Relaxed surfaces of K2FeC4O4 (Fddd)

Miller indices refer to the conventional cell with roughly a = 5.5 Å, b = 11.6 Å, c = 23.1 Å. A slab's termination, or an adsorbate's site, needn't be the most stable one. Unless it was free, the lattice is the bulk crystal's, which may come from another functional.

A (001) slab (8 C, 2 Fe, 4 K and 8 O atoms), relaxed in r2SCAN:
22
Lattice="5.5387 0 0 2.7693 5.7548 0 0 0 24.752" pbc="T T F"
O 2.566 0.009 7.798
O 1.588 2.869 7.798
K 4.846 1.439 7.965
C 2.366 3.436 8.479
C 4.558 5.196 8.479
Fe 3.462 4.316 9.496
C 4.563 3.464 10.515
C 7.899 5.168 10.515
K 2.077 1.439 11.213
O 5.356 2.934 11.219
O 7.106 5.698 11.219
O 1.202 0.057 13.533
O 2.952 2.821 13.533
K 6.231 4.316 13.539
C 0.409 0.586 14.237
C 3.745 2.291 14.237
Fe 4.846 1.439 15.256
C 3.75 0.558 16.273
C 5.942 2.319 16.273
K 3.462 4.316 16.787
O 6.72 2.886 16.954
O 5.742 5.746 16.954

A (113) slab (24 C, 6 Fe, 12 K and 24 O atoms), relaxed in r2SCAN:
66
Lattice="6.3865 0 0 -2.784 13.6986 0 0 0 28.7081" pbc="T T F"
O -1.652 9.88 8.087
O 1.328 2.633 8.393
O 1.18 12.828 8.566
C 3.797 10.105 8.748
C 1.714 11.868 9.015
C 2.064 2.779 9.304
K 5.63 1.097 9.434
O 0.518 8.267 9.654
C 1.297 9.166 9.663
Fe 2.409 10.473 9.749
K 1.176 5.701 9.839
O 4.96 5.138 10.32
C 4.208 4.229 10.489
K -0.805 11.893 10.548
Fe 2.991 3.019 10.744
K 4.519 7.968 10.975
C 3.361 1.429 11.312
C 2.684 10.708 11.431
O 3.53 0.32 11.691
O 0.294 0.206 11.888
C 1.909 3.618 11.936
O 2.209 7.026 12.096
O 2.802 10.837 12.609
O 1.129 4.027 12.724
C 1.373 7.336 12.879
O -0.445 10.476 12.864
C 0.435 0.258 13.061
C -0.244 9.404 13.326
K 5.124 3.051 13.574
O 4.429 5.767 13.818
C -1.138 6.62 13.854
Fe 0.099 7.825 13.936
K 1.158 12.574 13.952
Fe 0.72 0.358 14.772
K 3.264 9.307 14.756
C 1.956 1.562 14.854
O 2.776 2.416 14.89
K 2.081 5.132 15.134
C -1.721 12.477 15.382
C 0.384 7.924 15.647
C 5.832 0.847 15.83
O -1.52 11.406 15.845
O -0.311 4.156 15.984
O 1.619 11.045 16.099
O 4.996 1.157 16.612
C 5.296 4.564 16.772
O 0.525 7.976 16.82
O 3.675 7.863 17.017
C 1.737 11.174 17.277
C 3.844 6.753 17.397
K 2.686 0.214 17.733
Fe 4.214 5.164 17.964
C 2.997 3.954 18.219
K -1.16 9.989 18.16
O 2.245 3.045 18.388
K -0.358 2.481 18.869
Fe 2.012 11.408 18.959
C 3.124 12.715 19.045
O -2.483 13.614 19.054
K 1.575 7.086 19.274
C 5.141 5.404 19.404
C 2.707 10.013 19.693
C 0.624 11.776 19.96
O 3.241 9.053 20.142
O -0.51 5.55 20.315
O -0.313 12.001 20.621
